Relaxed structures: amorphous SiO2/HfO2 with an oxide layer of 75% Bi and 25% Th

Each slab has the added oxide between SiO2 below and HfO2 above. Learned potentials melted, quenched and relaxed it. DFT then relaxed only its middle, for up to 12 steps.

A slab (Bi6Hf24O109Si24Th2), relaxed in r2SCAN:
165
Lattice="10.5 0 0 0 10.5 0 0 0 30" pbc="T T F"
O 1.109 0.936 5.436
O 3.78 10.468 5.357
O 9.047 0.356 5.647
O 6.567 9.819 5.616
O 8.426 7.992 5.774
Si 2.573 0.771 6.117
Si 8.095 9.594 6.148
Si 10.237 1.318 6.271
O 10.096 2.97 6.281
O 6.473 6.124 6.273
Si 5.128 10.182 6.281
O 3.135 2.263 6.455
O 8.878 5.301 6.52
Si 7.968 6.648 6.63
O 5.051 3.951 6.801
O 5.435 1.147 6.963
Si 9.962 4.317 7.243
O 4.681 8.892 7.167
Si 4.541 2.48 7.251
Si 5.628 5.337 7.424
O 0.673 5.413 7.523
O 2.347 10.496 7.552
O 10.433 0.871 7.826
O 8.275 9.634 7.761
O 2.32 7.533 7.941
O 4.578 6.407 8.031
O 7.896 7.128 8.199
Si 3.906 7.888 8.18
Si 0.96 6.769 8.417
O 10.276 7.886 8.404
O 6.603 4.826 8.622
Si 1.273 0.52 8.657
O 9.624 3.639 8.69
Si 8.754 8.41 8.713
O 4.354 2.448 8.858
O 1.845 1.875 9.371
O 2.706 4.347 9.709
O 4.162 8.425 9.674
Si 3.094 2.777 9.857
O 1.198 9.929 9.873
O 1.114 6.416 9.962
Si 6.919 5.422 10.11
O 6.278 6.892 10.228
O 8.54 8.74 10.233
Si 9.438 4.007 10.256
O 8.529 5.36 10.321
Si 1.645 5.1 10.679
Si 5.186 7.897 10.802
O 0.388 4.148 10.958
O 8.698 2.87 11.13
O 6.227 4.627 11.342
O 6.099 9.156 11.302
O 3.341 2.643 11.483
Si 1.621 9.74 11.464
Si 7.73 8.951 11.608
O 3.056 10.406 11.75
O 4.324 7.301 12.004
O 1.803 8.197 12.007
O 2.325 5.581 12.053
O 8.178 10.433 12.085
O 0.388 10.414 12.278
Si 2.818 7.05 12.556
O 7.94 7.761 12.62
Bi 4.85 0.354 12.705
Si 8.585 3.055 12.759
Si 6.113 4.343 12.94
Si 9.484 0.199 13.032
Si 3.34 3.084 13.078
O 6.971 2.945 13.151
O 4.552 4.126 13.272
O 9.365 1.781 13.436
O 9.123 4.43 13.354
O 3.741 1.755 13.96
O 2.073 3.52 13.957
O 6.558 5.447 14.025
O 2.966 6.888 14.157
O 4.743 9.513 14.296
O 9.219 9.736 14.277
O 0.214 6.92 14.404
Th 8.586 6.587 14.463
O 1.256 0.536 15.269
Th 1.255 5.308 15.41
Bi 2.87 8.651 15.457
Hf 2.389 1.997 15.719
Bi 9.1 2.907 15.996
O 9.526 5.087 16.015
O 0.679 3.111 16.097
Bi 10.294 9.619 16.062
Bi 5.322 5.522 16.23
Bi 5.643 9.972 16.345
O 3.806 0.587 16.494
O 3.454 4.145 16.461
O 8.422 7.904 16.524
O 4.623 8.098 16.601
O 9.045 0.635 16.799
O 2.2 6.927 16.838
O 6.96 4.643 17.16
O 2.271 2.231 17.898
O 8.84 2.758 18.241
O 2.446 9.308 18.196
O 4.528 5.817 18.381
O 9.834 6.116 18.43
Hf 3.275 3.904 18.46
Hf 8.734 7.853 18.481
O 10.094 9.468 18.506
O 5.029 9.929 18.456
O 4.71 2.423 18.559
Hf 3.054 7.436 18.578
Hf 3.331 0.636 18.688
Hf 8.391 4.655 18.76
Hf 8.775 0.702 18.877
O 7.567 9.413 19.009
O 1.999 5.319 19.081
O 7.295 6.585 19.203
O 7.079 1.086 19.949
O 2.007 0.527 20.14
O 6.901 4.199 20.057
Hf 5.66 5.906 20.098
Hf 0.422 6.041 20.142
O 1.805 7.685 20.138
Hf 5.951 9.72 20.139
Hf 5.773 2.549 20.196
Hf 0.795 9.542 20.153
O 4.77 7.796 20.337
O 9.768 0.526 20.541
O 4.353 4.231 20.509
O 9.597 4.532 20.484
O 9.717 7.745 20.536
O 4.58 0.74 20.586
O 0.395 2.501 22.219
O 5.648 2.501 22.225
O 0.398 5.997 22.218
O 5.647 6.003 22.226
O 0.397 9.498 22.219
O 5.65 9.498 22.224
O 3.122 2.504 22.421
O 8.368 2.502 22.413
O 3.12 6.005 22.42
O 8.37 6.005 22.412
O 3.12 9.505 22.421
O 8.372 9.502 22.413
Hf 4.236 0.754 22.713
Hf 9.485 0.754 22.701
Hf 4.236 4.255 22.71
Hf 9.484 4.253 22.699
Hf 4.234 7.756 22.712
Hf 9.486 7.753 22.7
Hf 1.649 2.502 23.806
Hf 6.902 2.501 23.807
Hf 1.648 6.001 23.806
Hf 6.903 6.003 23.807
Hf 1.647 9.502 23.807
Hf 6.904 9.499 23.807
O 0.356 0.752 24.174
O 2.796 0.754 24.236
O 5.61 0.752 24.182
O 8.051 0.752 24.229
O 0.355 4.253 24.174
O 2.796 4.253 24.234
O 5.609 4.255 24.182
O 8.049 4.253 24.226
O 0.354 7.753 24.174
O 2.794 7.753 24.235
O 5.608 7.758 24.181
O 8.051 7.751 24.23

A slab (Bi6Hf24O109Si24Th2), relaxed in r2SCAN:
165
Lattice="10.5 0 0 0 10.5 0 0 0 30" pbc="T T F"
O 0.8 4.905 5.38
O 2.121 7.28 5.364
O 0.813 2.128 5.726
O 10.127 7.461 5.735
O 3.674 9.359 5.67
O 4.831 1.484 5.774
O 3.021 3.514 5.841
Si 0.868 6.426 5.948
O 6.137 9.443 6.005
Si 1.425 3.586 6.129
O 0.05 10.174 6.139
Si 4.831 10.38 6.248
Si 3.241 7.932 6.336
Si 4.372 2.923 6.53
O 5.405 4.219 6.514
O 4.287 6.705 6.521
Si 9.913 8.779 6.689
O 6.742 6.724 6.757
Si 0.687 0.964 6.876
O 8.355 8.876 6.919
Si 6.857 8.357 7.001
Si 5.452 5.758 7.128
O 2.126 0.716 7.618
O 1.055 6.288 7.567
O 1.073 3.748 7.704
O 4.603 10.493 7.84
O 2.691 8.242 7.854
O 10.264 1.556 8.099
O 4.023 2.496 8.073
O 0.096 8.623 8.151
Si 3.498 0.993 8.471
Si 1.317 7.613 8.457
O 6.269 8.581 8.487
O 5.309 5.519 8.734
Si 0.381 2.865 8.858
O 9.719 3.784 9.473
O 7.62 5.282 9.765
Bi 7.42 9.646 9.809
O 3.501 0.6 10.03
O 1.373 2.519 10.088
Si 6.038 5.16 10.085
O 1.412 7.379 10.059
O 8.373 7.91 10.323
O 5.822 3.572 10.528
Si 8.849 4.587 10.545
O 6.015 9.188 11.2
O 9.617 5.788 11.31
O 5.451 6.05 11.271
O 1.739 9.62 11.355
Si 2.968 0.163 11.489
Si 1.23 8.092 11.512
O 8.242 3.542 11.615
Si 1.712 2.868 11.666
Si 8.964 7.247 11.65
Si 6.689 3.132 11.834
O 2.653 4.14 11.828
O 6.705 1.531 12.08
O 10.22 8.2 12.072
O 2.488 1.514 12.216
O 3.98 9.972 12.539
O 0.39 2.867 12.616
O 1.997 7.246 12.692
Si 5.439 9.31 12.658
Th 4.202 5.297 12.94
O 7.895 7.117 12.862
O 6.079 3.829 13.126
O 8.834 0.584 13.324
Si 7.293 0.996 13.51
O 5.399 7.895 13.49
O 6.39 10.139 13.705
Bi 0.234 1.21 13.892
Si 6.808 7.184 14.052
Si 1.497 6.981 14.284
O 0.014 6.387 14.513
O 6.162 5.825 14.576
O 4.164 3.79 14.663
O 2.675 5.928 14.715
O 6.994 1.847 14.845
O 1.716 8.331 15.18
O 7.515 7.95 15.304
O 9.993 2.275 15.611
Th 6.198 3.828 15.671
Bi 2.79 4.179 16.231
Bi 9.536 7.087 16.326
Bi 6.681 9.812 16.263
Si 9.95 1.234 16.842
Bi 3.039 7.859 16.807
O 8.598 0.32 16.902
O 0.797 0.359 16.877
O 4.648 2.613 16.928
O 4.474 5.299 16.904
O 8.2 5.551 16.924
O 4.63 9.989 16.997
O 1.578 6.257 17.236
Hf 4.59 1.109 18.13
O 9.879 1.719 18.454
O 2.356 9.101 18.505
O 7.012 9.194 18.463
O 6.562 1.381 18.62
O 2.704 1.484 18.644
O 6.529 4.096 18.658
O 9.866 6.821 18.706
O 2.784 4.188 18.791
Hf 1.138 0.227 18.922
O 9.98 4.365 18.881
Hf 4.72 5.243 18.91
O 9.916 9.574 18.937
Hf 8.145 5.537 19.032
Hf 8.24 0.279 19.053
Hf 1.141 5.597 19.115
O 6.173 6.617 19.137
O 3.395 6.704 19.306
O 4.645 1.814 20.19
Hf 6.539 8.262 20.225
Hf 2.813 2.808 20.288
Hf 6.467 2.803 20.256
Hf 9.928 2.949 20.303
Hf 9.903 8.13 20.317
Hf 2.83 8.284 20.338
O 1.044 1.705 20.455
O 8.249 1.738 20.501
O 1.133 7.02 20.532
O 8.193 7.014 20.521
O 4.713 4.275 20.73
O 8.138 4.261 20.728
O 4.691 9.119 20.658
O 1.184 4.239 20.798
O 1.225 9.564 20.776
O 8.117 9.555 20.777
O 2.922 3.08 22.413
O 6.419 3.081 22.415
O 9.921 3.076 22.417
O 2.922 8.328 22.429
O 6.42 8.329 22.429
O 9.921 8.325 22.428
O 9.922 0.348 22.621
O 2.922 0.354 22.616
O 6.425 0.354 22.619
O 2.921 5.606 22.614
O 6.427 5.606 22.619
O 9.924 5.604 22.615
Hf 1.172 4.491 22.899
Hf 4.673 4.494 22.899
Hf 8.174 4.492 22.902
Hf 1.173 9.739 22.913
Hf 4.672 9.741 22.913
Hf 8.171 9.739 22.915
Hf 2.923 1.83 23.998
Hf 6.423 1.829 24
Hf 9.923 1.825 24.001
Hf 2.923 7.073 24.008
Hf 6.424 7.075 24.01
Hf 9.924 7.072 24.008
O 1.173 0.681 24.431
O 4.673 0.683 24.429
O 8.173 0.68 24.434
O 1.175 3.12 24.37
O 4.669 3.122 24.37
O 8.168 3.118 24.372
O 1.172 5.926 24.43
O 4.672 5.927 24.428
O 8.178 5.925 24.433
O 1.173 8.367 24.384
O 4.671 8.367 24.384
O 8.168 8.366 24.386

A slab (Bi6Hf24O109Si24Th2), relaxed in r2SCAN:
165
Lattice="10.5 0 0 0 10.5 0 0 0 30" pbc="T T F"
O 8.537 1.519 5.397
O 7.627 9.33 5.433
O 7.318 6.586 5.499
O 9.685 7.836 5.629
O 0.241 3.421 5.739
O 8.149 4.062 5.672
O 1.026 5.926 5.903
O 5.529 4.662 6.044
Si 7.677 0.293 6.127
Si 9.214 2.897 6.056
Si 8.112 7.9 6.063
Si 7.079 5.138 6.233
O 2.837 4.144 6.291
Si 1.261 4.443 6.541
Si 0.442 7.311 6.481
O 6.146 0.677 6.561
O 1.574 8.473 6.747
Si 4.309 4.074 6.969
O 4.557 2.524 7.282
O 8.451 0.153 7.545
O 9.367 2.627 7.654
O 7.882 7.853 7.684
O 7.405 5.312 7.825
Si 5.653 1.527 7.88
O 10.353 6.924 7.932
O 3.285 7.091 8.045
Si 2.449 8.462 8.131
O 0.984 4.418 8.16
Si 8.473 1.536 8.414
O 4.376 4.827 8.404
O 7.002 2.208 8.483
O 3.362 9.729 8.479
Si 7.291 6.694 8.673
O 5.745 7.101 8.821
Si 0.398 5.744 8.957
Si 4.351 6.326 8.98
O 5.221 0.701 9.137
O 1.528 8.166 9.477
Si 3.902 0.1 9.781
O 8.912 1.342 9.907
O 8.107 6.439 10.014
O 0.477 10.32 10.249
O 2.94 1.217 10.392
O 0.484 5.542 10.467
O 3.954 6.221 10.55
Si 0.727 8.813 10.761
O 7.129 8.672 10.877
Si 9.985 0.878 11.001
O 9.798 8.068 11.029
O 4.521 9.684 10.975
Bi 2.081 3.126 11.051
Si 8.283 7.558 11.183
O 0.334 2.171 11.444
Si 5.823 9.104 11.798
O 5.907 5.329 12.126
Si 4.565 6.288 12.083
O 9.257 0.087 12.158
O 1.556 8.753 12.157
O 5.151 7.771 12.403
O 8 6.915 12.645
O 6.405 10.069 12.928
O 2.476 2.879 13.091
Bi 2.675 10.489 13.098
O 3.512 5.966 13.235
Si 7.008 5.702 13.288
O 8.048 4.475 13.544
Bi 0.472 7.029 13.768
Hf 8.297 9.978 13.781
O 0.05 3.522 14.021
Si 1.394 2.644 14.31
O 9.746 8.666 14.338
O 1.23 1.023 14.416
O 8.654 1.186 14.561
Si 9.246 4.277 14.649
O 6.218 6.212 14.599
O 3.743 9.627 14.589
O 9.695 5.766 15.14
O 1.86 7.322 15.252
Th 3.937 6.653 15.442
O 7.21 9.218 15.435
O 2.017 3.207 15.71
O 8.673 3.436 15.905
Si 8.356 1.825 16.024
Bi 8.087 7.366 16.239
Th 5.347 10.35 16.157
O 6.849 1.48 16.396
Bi 0.486 10.051 16.571
O 3.972 4.615 16.74
O 3.986 1.736 16.776
Si 3.198 3.167 16.826
O 4.572 8.28 16.847
O 9.528 1.141 16.963
O 9.639 8.55 17.041
O 2.778 3.158 18.423
O 7.991 7.033 18.464
O 2.932 6.646 18.628
O 5.497 10.267 18.563
O 8.084 2.908 18.688
Bi 9.428 4.787 18.721
O 2.993 10.118 18.663
O 0.308 10.152 18.743
O 0.193 2.942 18.787
O 5.417 6.556 18.75
O 5.286 3.156 18.887
O 0.168 6.796 18.882
O 8.233 10.13 18.855
Hf 4.152 1.384 19.047
Hf 4.182 4.949 19.045
Hf 4.121 8.325 18.953
Hf 9.326 1.368 19.17
Hf 9.398 8.422 19.185
Hf 6.794 6.665 20.237
Hf 1.477 3.142 20.285
Hf 6.787 3.135 20.252
O 7.902 4.944 20.275
Hf 1.556 6.629 20.259
Hf 1.637 10.126 20.314
Hf 6.801 10.138 20.279
O 2.698 1.456 20.438
O 2.698 4.829 20.414
O 2.701 8.366 20.475
O 5.387 8.442 20.6
O 7.933 8.352 20.638
O 5.379 1.307 20.687
O 7.898 1.384 20.655
O 0.173 4.839 20.68
O 5.411 4.931 20.735
O 0.171 1.327 20.765
O 0.199 8.498 20.781
O 1.304 3.133 22.405
O 6.552 3.137 22.384
O 1.303 6.637 22.408
O 6.55 6.642 22.387
O 1.304 10.139 22.406
O 6.549 10.148 22.383
O 4.023 3.14 22.588
O 9.277 3.134 22.592
O 4.02 6.641 22.584
O 9.277 6.638 22.595
O 4.021 10.141 22.586
O 9.277 10.137 22.59
Hf 5.14 1.391 22.867
Hf 10.395 1.386 22.887
Hf 5.138 4.891 22.868
Hf 10.392 4.886 22.889
Hf 5.138 8.392 22.865
Hf 10.393 8.389 22.889
Hf 2.559 3.137 23.987
Hf 7.8 3.136 23.973
Hf 2.559 6.638 23.987
Hf 7.8 6.639 23.974
Hf 2.559 10.139 23.988
Hf 7.8 10.139 23.971
O 6.508 1.395 24.343
O 6.507 4.893 24.341
O 6.507 8.398 24.337
O 1.264 1.39 24.364
O 3.708 1.387 24.404
O 8.95 1.385 24.406
O 1.262 4.888 24.364
O 3.706 4.89 24.402
O 8.946 4.886 24.405
O 1.263 8.39 24.364
O 3.707 8.389 24.403
O 8.947 8.389 24.407

A slab (Bi6Hf24O109Si24Th2), relaxed in r2SCAN:
165
Lattice="10.5 0 0 0 10.5 0 0 0 30" pbc="T T F"
O 0.289 7.352 5.409
O 8.168 8.371 5.408
O 5.524 9.154 5.539
O 7.539 0.433 5.568
O 8.546 5.795 5.617
O 2.95 8.216 5.614
O 7.878 3.098 5.943
Si 9.219 7.242 5.942
Si 7.068 9.426 6.009
O 3.415 0.221 6.27
O 9.895 1.526 6.336
O 10.325 4.081 6.314
Si 1.636 7.568 6.336
Si 4.06 9.236 6.269
Si 8.265 1.59 6.445
Si 8.732 4.411 6.436
O 1.94 2.366 6.463
Si 0.412 2.685 6.879
O 2.099 6.208 7.108
Si 2.875 1.327 7.314
O 1.203 8.597 7.525
O 9.375 7.399 7.56
O 7.112 9.356 7.641
O 4.313 8.902 7.82
O 7.849 1.303 8.023
O 4.19 2.051 7.959
O 8.316 4.594 7.98
O 6.353 6.832 8.349
Si 10.303 8.498 8.323
O 9.588 9.929 8.273
O 1.874 0.763 8.504
O 0.317 2.795 8.508
O 5.764 4.244 8.509
O 3.12 4.274 8.534
Si 2.657 5.803 8.583
Si 8.041 10.284 8.609
Si 7.016 5.338 8.745
Si 5.057 7.786 8.812
Si 4.426 3.384 8.862
O 3.954 6.67 9.039
Si 0.892 1.681 9.538
O 1.412 5.897 9.578
O 0.121 8.204 9.86
O 7.539 9.79 10.042
O 7.752 5.69 10.179
O 9.998 1.234 10.305
O 4.995 8.348 10.342
O 4.77 2.901 10.37
Si 0.94 7.021 10.624
O 7.299 1.777 10.719
O 1.821 2.14 10.798
O 2.294 7.626 11.264
Si 8.8 1.502 11.374
Si 5.921 2.362 11.371
Si 8.589 6.352 11.428
O 10.228 6.329 11.451
Si 3.893 7.959 11.555
Si 7.663 9.421 11.617
O 8.152 7.891 11.719
O 8.694 0.074 12.175
O 5.081 1.307 12.257
Si 2.278 2.635 12.276
O 9.027 2.809 12.309
O 6.456 3.562 12.319
O 2.748 4.129 12.284
O 3.782 9.415 12.283
O 4.498 6.804 12.496
O 6.354 9.575 12.552
O 8.229 5.419 12.684
Si 4.945 10.343 12.932
Si 7.936 3.853 13.002
O 2.276 1.765 13.549
Bi 4.289 4.98 13.697
O 4.622 10.4 14.501
O 7.896 3.734 14.562
O 2.899 5.896 14.924
Bi 7.94 9.16 15.04
Bi 4.226 8.169 15.182
O 7.42 0.647 15.416
O 6.253 8.095 15.592
O 5.518 5.321 15.75
Bi 7.555 5.347 16.016
Bi 1.179 5.779 16.138
O 1.186 0.053 16.203
Th 3.215 1.115 16.284
O 4.814 2.722 16.321
O 1.147 7.756 16.422
Bi 10.163 1.521 16.643
O 8.744 8.762 16.847
Hf 6.543 1.652 16.851
O 1.416 2.788 16.928
O 3.476 9.09 16.87
O 7.689 3.462 17.03
O 5.122 0.412 17.525
Hf 1.269 9.15 17.844
Th 4.741 4.541 17.949
O 2.382 5.354 17.879
O 7.638 0.705 18.297
O 10.211 0.112 18.378
O 6.873 5.513 18.428
O 2.665 0.304 18.452
O 9.949 5.173 18.508
O 4.592 6.85 18.453
O 9.896 2.692 18.556
Hf 4.457 9.239 18.744
Hf 1.202 3.865 18.796
O 6.429 8.759 18.829
Hf 8.463 9.198 18.755
O 6.172 2.842 18.987
O 3.206 3.062 19.014
Hf 8.18 3.897 19.031
O 10.363 8.135 18.991
O 2.528 8.338 19.206
Hf 6.288 6.921 19.979
Hf 6.696 1.221 20.053
Hf 10.034 1.291 20.131
Hf 2.817 1.381 20.128
Hf 9.904 6.502 20.057
Hf 3.197 6.683 20.079
O 8.21 7.646 20.106
O 4.735 0.34 20.338
O 1.132 2.621 20.374
O 1.338 5.513 20.411
O 8.266 2.469 20.474
O 4.764 5.31 20.465
O 1.227 0.118 20.62
O 8.344 5.189 20.588
O 4.677 8.045 20.607
O 8.37 10.42 20.552
O 3.026 1.21 22.202
O 6.523 1.207 22.2
O 10.026 1.205 22.2
O 3.019 6.459 22.196
O 6.525 6.456 22.198
O 10.028 6.456 22.198
O 3.024 3.932 22.391
O 6.526 3.93 22.392
O 10.025 3.927 22.387
O 3.026 9.184 22.393
O 6.525 9.18 22.39
O 10.025 9.18 22.389
Hf 1.274 5.05 22.68
Hf 4.775 5.048 22.679
Hf 8.277 5.047 22.68
Hf 1.276 10.3 22.683
Hf 4.776 10.301 22.684
Hf 8.276 10.298 22.682
Hf 3.024 2.465 23.784
Hf 6.525 2.463 23.783
Hf 10.025 2.463 23.782
Hf 3.023 7.713 23.78
Hf 6.524 7.713 23.78
Hf 10.025 7.712 23.781
O 4.771 6.423 24.147
O 1.275 1.172 24.155
O 4.776 1.173 24.157
O 8.274 1.171 24.152
O 1.273 3.614 24.209
O 4.774 3.615 24.209
O 8.276 3.614 24.21
O 1.274 6.421 24.154
O 8.277 6.421 24.15
O 1.274 8.864 24.21
O 4.775 8.863 24.209
O 8.274 8.862 24.209

A slab (Bi6Hf24O109Si24Th2), relaxed in r2SCAN:
165
Lattice="10.5 0 0 0 10.5 0 0 0 30" pbc="T T F"
O 8.62 4.161 5.349
O 5.714 4.137 5.541
O 0.747 5.16 5.506
O 2.702 7.331 5.634
O 5.277 7.773 5.82
O 3.892 2.138 5.968
Si 7.195 4.681 6.019
O 7.341 6.293 5.958
O 3.81 9.864 6.146
Si 10.064 4.243 6.168
Si 2.022 5.938 6.223
O 3.202 4.806 6.257
Si 4.367 3.67 6.391
Si 3.845 8.242 6.388
O 0.061 2.708 6.517
O 7.486 8.92 6.606
Si 6.628 7.547 6.674
O 9.301 0.423 6.787
Si 3.911 0.792 6.926
Si 8.727 9.537 7.438
O 9.757 8.275 7.52
Si 9.943 1.676 7.641
O 7.202 4.192 7.557
O 9.688 4.899 7.619
O 1.394 6.51 7.606
O 2.667 0.768 7.937
O 5.21 1.019 7.922
O 4.679 3.568 7.981
O 3.847 7.892 7.992
O 6.277 7.185 8.241
Si 0.535 7.675 8.326
Si 8.517 4.153 8.476
O 8.979 2.593 8.593
O 1.433 8.998 8.57
O 0.371 0.977 8.773
Si 5.148 2.332 8.909
O 8.257 10.079 8.888
Si 1.675 0.043 8.974
Si 4.896 7.31 9.099
O 6.652 2.136 9.495
O 10.46 6.958 9.71
Si 7.702 0.991 10.002
O 8.127 4.543 9.961
O 4.368 6.058 9.982
O 4.125 2.193 10.12
O 5.239 8.525 10.139
O 2.166 0.036 10.485
O 8.714 1.99 10.939
O 1.955 5.875 10.933
O 6.942 10.475 11.013
Si 0.369 6.054 11.081
Si 8.76 3.671 11.205
O 7.66 7.943 11.153
Si 6.362 8.93 11.244
O 10.178 4.56 11.306
Si 3.509 5.702 11.361
Bi 9.487 8.889 11.463
Si 4.105 2.596 11.679
O 3.664 4.136 11.754
Si 2.156 0.248 12.104
O 0.047 7.168 12.245
O 3.017 1.634 12.399
O 5.555 2.418 12.36
O 0.61 0.401 12.536
O 7.817 3.919 12.469
O 3.897 6.561 12.654
O 5.76 8.825 12.723
O 2.837 9.533 12.888
Si 6.598 3.235 13.348
O 8.808 9.601 13.419
O 5.793 4.446 14.039
O 1.608 5.449 14.163
Th 5.876 6.717 14.247
O 8.069 7.186 14.213
Th 2.089 7.628 14.162
O 7.245 2.184 14.366
Bi 4.914 10.09 14.418
Bi 10.186 0.471 14.544
Si 8.139 8.713 14.677
Bi 2.69 3.801 14.783
O 4.155 8.148 14.997
O 6.642 9.109 15.135
O 0.938 9.419 15.212
O 9.068 9.162 15.897
O 1.055 3.456 16.079
O 3.198 5.059 16.34
O 5.293 0.96 16.399
O 9.25 2.013 16.37
O 6.355 6.308 16.42
O 1.648 7.315 16.401
Bi 7.307 2.655 16.508
Hf 1.127 5.41 17.039
O 2.091 0.975 17.117
O 9.875 6.598 17.092
Hf 0.182 8.62 17.104
Hf 0.382 2.064 17.595
O 8.078 4.432 17.814
Hf 7.902 6.474 17.791
O 10.259 0.066 17.885
Si 5.52 0.607 17.941
Bi 4.44 6.279 17.855
O 7.091 0.748 18.284
O 0.255 3.994 18.377
O 4.737 9.741 18.4
O 5.157 4.448 18.5
O 8.928 8.473 18.548
O 1.766 9.006 18.617
Hf 2.766 0.36 18.826
O 2.079 5.7 18.81
O 6.319 7.387 18.895
O 4.66 1.616 19.001
Hf 8.83 0.073 19.305
O 9.287 2.034 19.288
O 1.76 2.025 19.444
Hf 8.794 3.98 19.702
O 8.455 6.045 19.706
Hf 1.645 3.98 19.988
Hf 5.159 3.345 20.064
O 3.952 7.147 20.108
Hf 5.357 8.637 20.102
Hf 2.135 7.911 20.254
Hf 9.155 7.764 20.448
O 0.393 7.039 20.492
O 6.975 3.944 20.599
O 7.16 9.548 20.602
O 3.396 9.674 20.642
O 10.112 9.724 20.648
O 3.528 4.25 20.703
O 10.438 4.426 20.795
O 1.753 3.172 22.325
O 5.251 3.177 22.323
O 8.759 3.172 22.325
O 1.756 8.421 22.333
O 5.255 8.426 22.331
O 8.764 8.421 22.334
O 1.751 0.449 22.528
O 8.756 0.448 22.527
O 5.253 0.451 22.523
O 1.754 5.7 22.526
O 5.256 5.704 22.518
O 8.756 5.7 22.523
Hf 0.005 4.587 22.811
Hf 3.505 4.589 22.807
Hf 7.005 4.59 22.806
Hf 0.005 9.835 22.819
Hf 3.502 9.838 22.815
Hf 7.003 9.838 22.815
Hf 1.752 1.927 23.913
Hf 5.252 1.927 23.907
Hf 8.754 1.924 23.911
Hf 1.756 7.172 23.917
Hf 5.257 7.173 23.913
Hf 8.758 7.171 23.916
O 0.002 0.779 24.341
O 3.503 0.781 24.337
O 7.001 0.781 24.335
O 0.003 3.22 24.287
O 3.502 3.222 24.282
O 7.001 3.221 24.277
O 0.004 6.025 24.339
O 3.509 6.027 24.335
O 7.005 6.027 24.334
O 0.008 8.468 24.296
O 3.504 8.47 24.289
O 7.006 8.469 24.287
